Relaxed structures from a DFT study of Os on Al's site in Al2O3 (R-3c)

They can include metastable forms and reference structures, such as a clean host or a free molecule. Learned potentials proposed many of the starting structures, and made any amorphous part.

A periodic cell (Al75O114Os, charge -2, net moment 1 μB), relaxed in HSE06:
190
Lattice="4.7596 10.9917 -4.3321 7.1393 -9.6178 -4.3321 -11.8989 -1.374 -4.3321" pbc="T T T"
Al 0.006 0.007 -11.12
Al -0.006 -2.745 -10.602
Al -2.372 1.394 -10.591
Al 2.391 1.367 -10.593
O 1.653 -2.864 -9.758
O -0.729 -1.257 -9.763
O -3.303 0.007 -9.754
O 1.461 0 -9.76
O -0.724 1.266 -9.751
O -3.098 -5.37 -9.745
O -0.918 -4.127 -9.748
O -3.116 -2.856 -9.747
O 4.045 -1.267 -9.745
O 6.218 0.002 -9.744
O 4.042 1.269 -9.737
O -3.116 2.863 -9.726
O 1.659 2.862 -9.749
O -0.917 4.135 -9.729
O -3.107 5.377 -9.74
Al 0.003 -5.5 -8.92
Al -4.759 -5.449 -8.904
Al -2.378 -1.372 -8.919
Al 2.388 -1.373 -8.916
Al 7.129 -1.386 -8.907
Al 4.768 2.748 -8.909
Al -4.761 2.755 -8.907
Al 0.003 2.75 -8.907
Al -2.362 6.862 -8.905
Al 0.002 0.003 -8.454
Al -4.802 -8.193 -8.407
Al -2.374 -4.124 -8.432
Al 2.384 -4.123 -8.43
Al -4.76 0.003 -8.425
Al 4.764 0.003 -8.426
Al 9.52 -0.023 -8.415
Al -2.379 4.119 -8.419
Al 2.383 4.118 -8.426
Al -4.712 8.261 -8.428
O -3.833 -9.588 -7.574
O -1.64 -8.345 -7.579
O 0.731 -6.764 -7.589
O -4.031 -6.737 -7.567
O -6.217 -5.471 -7.559
O -1.462 -5.505 -7.588
O 3.3 -5.491 -7.587
O 0.713 -4.254 -7.625
O -4.026 -4.221 -7.582
O 5.485 -4.225 -7.594
O -6.407 -2.631 -7.586
O -1.653 -2.643 -7.612
O 3.126 -2.632 -7.612
O 7.859 -2.643 -7.571
O -3.837 -1.375 -7.592
O 0.927 -1.373 -7.621
O 5.683 -1.371 -7.582
O -6.403 -0.109 -7.583
O -1.653 -0.113 -7.611
O 3.119 -0.112 -7.603
O 7.866 -0.113 -7.576
O -4.029 1.491 -7.589
O 0.731 1.492 -7.608
O 5.498 1.485 -7.581
O 10.239 1.498 -7.582
O -6.212 2.75 -7.587
O -1.455 2.749 -7.586
O 3.313 2.744 -7.594
O 8.055 2.756 -7.582
O -4.03 4.013 -7.579
O 0.731 4.011 -7.588
O 5.49 4.004 -7.586
O -6.406 5.6 -7.587
O -1.646 5.603 -7.578
O 3.108 5.597 -7.583
O -3.826 6.865 -7.574
O 0.922 6.86 -7.589
O -6.399 8.121 -7.584
O -1.631 8.125 -7.564
O -6.432 -8.314 -7.501
O 10.43 -1.397 -7.536
O -3.994 9.738 -7.524
Al 0.005 -2.751 -6.788
Al 2.38 1.367 -6.762
Al -2.381 -6.871 -6.739
Al 2.386 -6.867 -6.741
Al -7.151 -6.846 -6.72
Al 9.515 -2.755 -6.733
Al -4.764 -2.739 -6.735
Al 4.758 -2.748 -6.737
Al -7.134 1.372 -6.74
Al -2.369 1.366 -6.75
Al 7.147 1.379 -6.74
Al -4.759 5.498 -6.742
Al 0.006 5.49 -6.733
Al 4.762 5.492 -6.742
Al -2.36 9.617 -6.729
Al 2.399 -9.624 -6.268
Al -4.759 -5.494 -6.256
Al 0 -5.506 -6.276
Al -2.378 -1.373 -6.272
Al 2.366 -1.387 -6.261
Al 7.138 -1.365 -6.261
Al -9.53 2.746 -6.269
Al -4.751 2.748 -6.264
Al 0.009 2.734 -6.254
Al 4.765 2.746 -6.264
Al -2.377 6.866 -6.259
Al 2.381 6.88 -6.253
Al 7.144 6.89 -6.281
Al 4.789 -5.501 -6.244
Al -7.17 -1.393 -6.245
O 1.48 -2.863 -5.577
O -0.736 -1.515 -5.49
O -3.133 0.118 -5.464
O 1.67 0.141 -5.491
O 1.684 2.662 -5.465
O 4.026 -9.728 -5.415
O 1.651 -8.14 -5.422
O -0.919 -6.873 -5.42
O 3.803 -6.848 -5.412
O -3.107 -5.61 -5.416
O 1.638 -5.618 -5.426
O 6.421 -5.48 -5.417
O -5.47 -4.011 -5.409
O -0.751 -4.038 -5.441
O 4.04 -4.008 -5.422
O -8 -2.781 -5.396
O -3.301 -2.746 -5.422
O 6.21 -2.713 -5.409
O -5.489 -1.486 -5.418
O 4.02 -1.485 -5.419
O -7.847 0.13 -5.408
O 6.411 0.119 -5.417
O -10.434 1.399 -5.41
O -5.673 1.381 -5.42
O -0.92 1.36 -5.445
O 3.859 1.374 -5.425
O -7.866 2.641 -5.425
O -3.104 2.643 -5.424
O 6.414 2.641 -5.418
O -5.484 4.229 -5.427
O -0.722 4.227 -5.418
O 4.039 4.228 -5.421
O -3.3 5.489 -5.422
O 1.459 5.496 -5.417
O 6.224 5.498 -5.424
O -0.735 6.744 -5.412
O 4.035 6.734 -5.416
O 1.598 8.322 -5.418
O 6.418 8.344 -5.427
O 6.274 -7.826 -5.321
O -10.045 -1.489 -5.302
O 3.723 9.454 -5.33
Al 4.745 -8.236 -4.574
Al -2.393 -4.127 -4.571
Al 2.384 -4.122 -4.595
Al -9.523 0.032 -4.564
Al -4.751 -0.003 -4.579
Al 4.76 -0.005 -4.564
Al -2.374 4.123 -4.565
Al 2.38 4.122 -4.576
Al 4.78 8.238 -4.581
Al 0.033 -0.051 -4.545
Al -0.016 -2.822 -4.173
Al 2.379 -6.862 -4.1
Al -4.751 -2.741 -4.084
Al 4.742 -2.742 -4.078
Al -7.13 1.369 -4.098
Al -2.379 1.384 -4.12
Al 2.415 1.386 -4.131
Al 0.004 5.483 -4.08
Al 4.759 5.495 -4.1
O 0.949 -1.458 -3.681
O -1.567 -0.039 -3.387
O 0.794 1.376 -3.384
O 3.107 -5.384 -3.251
O 0.917 -4.157 -3.282
O -1.646 -2.879 -3.264
O -6.207 0 -3.251
O 3.31 0.01 -3.252
O -4.035 1.272 -3.264
O -1.653 2.869 -3.26
O 3.133 2.871 -3.266
O 3.11 5.385 -3.253
O 3.114 -2.875 -3.248
O -4.027 -1.265 -3.247
O 0.929 4.124 -3.247
Al -2.321 -1.358 -2.393
Al 2.237 -1.325 -2.438
Al 0.002 2.679 -2.38
Os 0.039 -0.04 -1.994

A periodic cell (Al75O114Os, charge -4, net moment 1 μB), relaxed in HSE06:
190
Lattice="4.7596 10.9917 -4.3321 7.1393 -9.6178 -4.3321 -11.8989 -1.374 -4.3321" pbc="T T T"
Al -0.084 0.053 -12.22
Al -0.05 -2.702 -10.658
Al -2.332 1.324 -10.567
Al 2.325 1.289 -10.534
O 1.64 -2.852 -9.752
O -3.099 2.85 -9.757
O 1.665 2.87 -9.757
O -0.901 4.113 -9.763
O -3.04 5.356 -9.754
O -3.127 -5.394 -9.745
O -0.959 -4.144 -9.717
O -3.177 -2.88 -9.674
O 4.043 -1.267 -9.734
O -3.333 -0.018 -9.718
O 6.177 -0.006 -9.731
O -0.783 1.312 -9.677
O 4.031 1.279 -9.749
O -0.757 -1.365 -9.649
O 1.54 -0.025 -9.634
O -5.247 6.822 -9.563
Al -4.769 -5.511 -8.9
Al -0.002 -5.482 -8.917
Al -2.368 -1.398 -8.881
Al 7.047 -1.409 -8.881
Al -0.006 2.731 -8.921
Al -4.752 2.761 -8.91
Al 4.753 2.759 -8.916
Al -2.357 6.865 -8.898
Al 2.385 -1.381 -8.795
Al -0.003 -0.026 -8.617
Al -4.738 -8.266 -8.529
Al -4.666 8.221 -8.46
Al -2.377 -4.128 -8.398
Al 2.362 -4.116 -8.432
Al -4.746 -0.002 -8.412
Al 4.746 0.008 -8.418
Al -2.371 4.125 -8.431
Al 2.37 4.155 -8.445
Al 9.382 -0.135 -8.295
O -6.419 8.103 -7.735
O -6.381 -8.401 -7.616
O -1.605 -8.345 -7.589
O -4.033 -6.77 -7.599
O 0.731 -6.765 -7.582
O -6.213 -5.516 -7.587
O -1.476 -5.525 -7.583
O 3.294 -5.501 -7.579
O 0.692 -4.276 -7.626
O -4.04 -4.248 -7.565
O 5.48 -4.238 -7.572
O 3.135 -2.675 -7.64
O -6.408 -2.639 -7.577
O -3.847 -1.375 -7.557
O 5.643 -1.389 -7.558
O -6.383 -0.099 -7.569
O -1.658 -0.121 -7.572
O 3.167 -0.091 -7.581
O -4.02 1.496 -7.583
O 0.719 1.549 -7.642
O 5.492 1.506 -7.582
O 8.045 2.747 -7.565
O -6.204 2.762 -7.593
O -1.468 2.79 -7.557
O 3.324 2.79 -7.615
O -4.027 4.023 -7.592
O 0.726 4.05 -7.603
O 5.498 4.023 -7.583
O -1.638 5.605 -7.587
O 3.107 5.621 -7.579
O 0.904 6.861 -7.588
O -1.625 8.13 -7.56
O -4.012 9.723 -7.551
O -3.766 -9.553 -7.55
O -1.677 -2.664 -7.518
O 7.819 -2.657 -7.538
O 0.918 -1.363 -7.497
O 7.766 -0.14 -7.526
O 10.092 1.406 -7.494
O -6.422 5.582 -7.505
O -3.785 6.874 -7.532
O 10.323 -1.401 -7.435
Al 2.392 1.405 -6.893
Al -7.104 -6.921 -6.751
Al -2.379 -6.902 -6.751
Al -2.352 1.374 -6.76
Al 2.375 -6.871 -6.739
Al 0.007 -2.782 -6.711
Al 9.487 -2.76 -6.682
Al -4.76 -2.747 -6.726
Al 4.687 -2.749 -6.735
Al -7.117 1.388 -6.749
Al 7.126 1.393 -6.717
Al -4.788 5.52 -6.732
Al -0.005 5.503 -6.735
Al 4.773 5.522 -6.747
Al -2.395 9.603 -6.715
Al 2.321 -9.623 -6.262
Al -4.749 -5.504 -6.261
Al -0.008 -5.489 -6.261
Al 4.77 -5.515 -6.272
Al -7.155 -1.381 -6.255
Al -9.49 2.769 -6.28
Al -4.747 2.762 -6.268
Al 0.034 2.766 -6.287
Al 4.776 2.786 -6.262
Al 2.351 6.906 -6.252
Al 7.217 6.862 -6.26
Al -2.363 -1.368 -6.245
Al 7.098 -1.388 -6.221
Al -2.403 6.867 -6.242
Al 2.204 -1.337 -5.96
O 1.506 -2.995 -5.626
O 1.681 0.391 -5.63
O 1.705 2.774 -5.487
O 3.869 -9.753 -5.384
O 1.629 -8.135 -5.423
O -0.92 -6.86 -5.419
O 3.848 -6.897 -5.432
O 1.653 -5.66 -5.415
O -3.105 -5.599 -5.419
O 6.42 -5.629 -5.436
O -5.478 -4.016 -5.416
O -0.749 -4.028 -5.423
O 4.041 -4.038 -5.408
O 6.183 -2.756 -5.391
O -7.991 -2.731 -5.377
O -3.314 -2.74 -5.402
O -5.487 -1.483 -5.413
O -0.755 -1.467 -5.36
O 3.984 -1.485 -5.384
O -10.134 -1.408 -5.351
O -7.821 0.139 -5.416
O -3.111 0.12 -5.413
O 6.384 0.112 -5.394
O -10.345 1.437 -5.412
O -5.66 1.383 -5.419
O -0.927 1.396 -5.445
O 3.904 1.427 -5.417
O -3.11 2.641 -5.42
O -7.837 2.652 -5.436
O 6.415 2.65 -5.409
O -5.476 4.217 -5.405
O -0.719 4.238 -5.415
O 4.053 4.283 -5.426
O -3.302 5.47 -5.428
O 1.45 5.532 -5.409
O 6.239 5.498 -5.429
O -0.771 6.729 -5.396
O 4.051 6.799 -5.442
O 1.492 8.285 -5.394
O 3.473 9.511 -5.198
Al 4.87 8.413 -5.019
Al 0.103 0.082 -4.658
Al 4.787 -8.33 -4.645
Al 2.365 -4.162 -4.594
Al -2.355 -4.097 -4.569
Al -4.753 -0.003 -4.572
Al 4.752 0.015 -4.561
Al -9.445 0.063 -4.551
Al -2.383 4.126 -4.581
Al 2.401 4.182 -4.589
O 1.334 -1.227 -4.197
Al 2.443 1.46 -4.213
Al 2.4 -6.898 -4.092
Al 4.743 -2.756 -4.077
Al -4.753 -2.745 -4.083
Al -7.112 1.388 -4.097
Al -2.396 1.388 -4.103
Al -0.012 5.489 -4.08
Al 4.78 5.577 -4.08
Al 0.044 -2.581 -3.904
O 0.812 1.343 -3.468
O 3.136 -5.407 -3.258
O 0.946 -4.13 -3.267
O 3.332 0.065 -3.253
O -4.056 1.273 -3.264
O -1.654 2.882 -3.287
O 3.148 2.901 -3.277
O 0.935 4.136 -3.256
O 3.104 5.406 -3.257
O 3.115 -2.875 -3.236
O -1.721 -2.844 -3.228
O -4.055 -1.257 -3.247
O -6.224 -0.006 -3.248
O -1.549 0.057 -3.199
Al 2.189 -1.306 -2.585
Al 0.041 2.703 -2.483
O 0.41 -1.743 -2.3
Al -2.431 -1.337 -2.318
Os -0.218 0.415 -1.601

A periodic cell (Al75O114Os, charge -5, net moment 2 μB), relaxed in HSE06:
190
Lattice="4.7596 10.9917 -4.3321 7.1393 -9.6178 -4.3321 -11.8989 -1.374 -4.3321" pbc="T T T"
Al 0.01 0.001 -11.087
Al 0.017 -2.76 -10.587
Al -2.372 1.355 -10.582
Al 2.398 1.392 -10.605
O -3.095 -5.418 -9.763
O -0.874 -4.19 -9.833
O -3.021 -2.9 -9.805
O 4.009 -1.283 -9.793
O -0.664 -1.241 -9.811
O -3.317 -0.007 -9.802
O -0.671 1.304 -9.831
O 4.001 1.317 -9.789
O 1.651 2.873 -9.761
O 1.664 -2.858 -9.736
O 1.51 0.012 -9.75
O 6.223 0.025 -9.657
O -3.107 2.846 -9.745
O -0.931 4.115 -9.748
O -3.127 5.363 -9.736
Al 4.728 2.788 -8.998
Al -4.747 -5.525 -8.913
Al 0.015 -5.497 -8.91
Al 2.466 -1.359 -8.892
Al 7.144 -1.424 -8.882
Al -2.267 -1.348 -8.871
Al -4.779 2.684 -8.908
Al -0.004 2.754 -8.911
Al -2.396 6.854 -8.872
O -5.074 -1.768 -8.846
Al -2.349 -4.096 -8.452
Al 0.133 0.025 -8.456
Al -4.758 -8.255 -8.421
Al 2.386 -4.109 -8.406
Al 9.512 -0.001 -8.428
Al -2.391 4.096 -8.399
Al 2.359 4.138 -8.434
Al -4.748 8.246 -8.409
Al -4.493 -0.187 -8.023
Al 4.977 0.042 -8.049
O -1.394 -2.755 -7.794
O 5.668 -1.623 -7.768
O 5.5 1.767 -7.755
O -1.433 0.061 -7.73
O -3.824 -9.622 -7.596
O -6.41 -8.354 -7.588
O -1.664 -8.33 -7.601
O -4.036 -6.788 -7.586
O 0.725 -6.742 -7.587
O -6.231 -5.53 -7.587
O -1.457 -5.494 -7.601
O 3.312 -5.479 -7.556
O -4.045 -4.327 -7.643
O 5.512 -4.285 -7.566
O 0.764 -4.239 -7.565
O 7.909 -2.673 -7.607
O 3.139 -2.643 -7.565
O 10.465 -1.376 -7.603
O 1.022 -1.345 -7.584
O -6.395 -0.123 -7.573
O 7.889 -0.121 -7.571
O 0.805 1.522 -7.601
O 10.258 1.49 -7.598
O -4.021 1.57 -7.572
O -6.223 2.744 -7.58
O -1.442 2.741 -7.576
O 3.28 2.801 -7.587
O 8.07 2.774 -7.601
O -4.039 4.028 -7.576
O 0.72 4.017 -7.587
O 5.468 4.133 -7.607
O -6.394 5.608 -7.586
O 3.104 5.608 -7.578
O -3.855 6.849 -7.58
O -6.391 8.133 -7.587
O -4.027 9.743 -7.583
O 3.199 -0.086 -7.545
O -1.684 5.563 -7.537
O 0.919 6.83 -7.497
O -1.661 8.101 -7.511
O -6.563 -2.791 -7.392
Al -4.756 -2.678 -7.291
Al -2.392 -6.849 -6.75
Al 9.524 -2.754 -6.755
Al -7.14 -6.879 -6.721
Al 2.371 -6.846 -6.726
Al 4.794 -2.789 -6.734
Al -0.016 -2.668 -6.71
Al -2.351 1.235 -6.731
Al -7.116 1.348 -6.736
Al 2.418 1.405 -6.72
Al 7.106 1.442 -6.731
Al -4.75 5.494 -6.725
Al -0.013 5.486 -6.73
Al 4.748 5.542 -6.735
Os -2.997 -1.386 -6.609
Al -2.383 9.618 -6.629
Al 4.769 -5.511 -6.25
Al 0.002 -5.446 -6.277
O 5.824 0.136 -6.334
Al -9.497 2.737 -6.261
Al -0.004 2.734 -6.267
Al 4.77 2.815 -6.319
Al 2.371 -9.598 -6.249
Al -4.784 -5.444 -6.227
Al -7.139 -1.421 -6.234
Al 2.419 -1.374 -6.234
Al -4.711 2.749 -6.241
Al -2.366 6.88 -6.241
Al 2.353 6.87 -6.247
Al 7.133 6.867 -6.245
Al 7.131 -1.254 -6.13
O 6.381 2.664 -5.488
O 4.032 -9.719 -5.398
O 1.654 -8.063 -5.434
O 6.416 -8.134 -5.409
O -0.933 -6.83 -5.447
O 3.851 -6.846 -5.392
O -3.112 -5.621 -5.418
O 1.657 -5.583 -5.42
O 6.422 -5.625 -5.414
O -0.713 -4.013 -5.395
O 4.043 -4.03 -5.4
O -8.122 -2.769 -5.364
O 1.524 -2.763 -5.413
O 6.224 -2.776 -5.424
O -10.264 -1.48 -5.396
O -0.574 -1.503 -5.376
O 4.058 -1.506 -5.384
O -7.882 0.125 -5.413
O 1.689 0.125 -5.408
O -10.436 1.365 -5.422
O -5.687 1.385 -5.401
O -0.897 1.382 -5.407
O 3.839 1.438 -5.409
O -7.859 2.633 -5.416
O 1.649 2.643 -5.412
O -3.091 2.732 -5.388
O -5.471 4.235 -5.41
O -0.708 4.215 -5.398
O 4.031 4.253 -5.42
O -3.295 5.515 -5.387
O 1.482 5.464 -5.397
O 6.218 5.497 -5.401
O -0.701 6.702 -5.43
O 4.027 6.756 -5.403
O 6.393 8.344 -5.408
O 1.651 8.358 -5.401
O 3.837 9.626 -5.402
O -5.547 -4.108 -5.317
O -3.16 0.342 -5.254
O -3.324 -2.867 -5.166
O -5.696 -1.461 -5.182
Al 4.962 0.049 -4.708
Al 4.754 -8.237 -4.566
Al 2.378 -4.121 -4.56
Al -9.507 -0.006 -4.574
Al -4.771 -0.043 -4.575
Al -0.006 -0.01 -4.599
Al -2.363 4.145 -4.565
Al 2.396 4.104 -4.57
Al 4.756 8.249 -4.571
Al -2.364 -4.129 -4.531
Al -4.799 -2.779 -4.178
Al 2.357 -6.856 -4.09
Al 4.726 -2.766 -4.067
Al 0.004 -2.71 -4.098
Al 2.419 1.342 -4.083
Al -7.131 1.364 -4.084
Al -2.406 1.411 -4.053
Al 0.027 5.483 -4.091
Al 4.773 5.491 -4.089
O 3.12 5.366 -3.261
O 3.104 -5.386 -3.239
O 0.92 -4.099 -3.239
O -1.608 -2.868 -3.179
O 3.084 -2.884 -3.231
O 0.753 -1.255 -3.208
O -4.055 -1.24 -3.202
O -6.235 0.045 -3.163
O -1.445 0.009 -3.226
O 3.291 0.003 -3.209
O -4.035 1.312 -3.167
O 0.743 1.262 -3.248
O -1.636 2.854 -3.221
O 3.12 2.855 -3.245
O 0.935 4.102 -3.242
Al -2.398 -1.376 -2.434
Al 2.391 -1.369 -2.388
Al 0.019 2.733 -2.405
Al 0.001 -0.01 -1.937
